Relaxed crystal structures

CsBeAs (P63/mmc), relaxed in r2SCAN+rVV10:
{"group": "P6_3/mmc", "cell": {"a": 3.897, "c": 11.85}, "sites": [["Cs", "2a", 0, 0, 0], ["Be", "2d", "1/3", "2/3", 0.75], ["As", "2c", "1/3", "2/3", 0.25]]}

Cs2NiAs2 (Cmcm), relaxed in r2SCAN+rVV10:
{"group": "Cmcm", "cell": {"a": 6.269, "b": 17.635, "c": 5.797}, "sites": [["Cs", "4c", 0, 0.7115, 0.25], ["Cs", "4c", 0, 0.437, 0.25], ["Ni", "4c", 0, 0.9958, 0.25], ["As", "8f", 0, 0.1055, 0.0227]]}

CsBeAs (Imma), relaxed in r2SCAN:
{"group": "Imma", "cell": {"a": 6.526, "b": 3.879, "c": 14.222}, "sites": [["Cs", "4e", 0, 0.25, 0.6633], ["Be", "4e", 0, 0.25, 0.9601], ["As", "4e", 0, 0.25, 0.1173]]}

CsZnAs (Imma), relaxed in r2SCAN:
{"group": "Imma", "cell": {"a": 6.58, "b": 4.194, "c": 15.068}, "sites": [["Cs", "4e", 0, 0.25, 0.6698], ["Zn", "4e", 0, 0.25, 0.9535], ["As", "4e", 0, 0.25, 0.1267]]}

CsZnAs (C2/m), relaxed in r2SCAN+rVV10:
{"group": "C2/m", "cell": {"a": 14.355, "b": 4.178, "c": 6.621, "beta": 104.81}, "sites": [["Cs", "4i", 0.9129, 0, 0.6972], ["Zn", "4i", 0.2166, 0, 0.8923], ["As", "4i", 0.3664, 0, 0.2089]]}

CsZnAs (Cmce), relaxed in r2SCAN+rVV10:
{"group": "Cmce", "cell": {"a": 11.281, "b": 8.223, "c": 8.239}, "sites": [["Cs", "8d", 0.3091, 0, 0], ["Zn", "8f", 0, 0.1411, 0.8586], ["As", "8f", 0, 0.155, 0.1541]]}

CsHgAs (C2/m), relaxed in r2SCAN:
{"group": "C2/m", "cell": {"a": 14.233, "b": 4.552, "c": 7.219, "beta": 104.01}, "sites": [["Cs", "4i", 0.9053, 0, 0.6922], ["Hg", "4i", 0.2004, 0, 0.8698], ["As", "4i", 0.3722, 0, 0.2533]]}

Cs2CuAs (Cmcm), relaxed in r2SCAN:
{"group": "Cmcm", "cell": {"a": 11.288, "b": 7.631, "c": 6.496}, "sites": [["Cs", "8g", 0.1662, 0.6589, 0.25], ["Cu", "4a", 0, 0, 0], ["As", "4c", 0, 0.2175, 0.25]]}
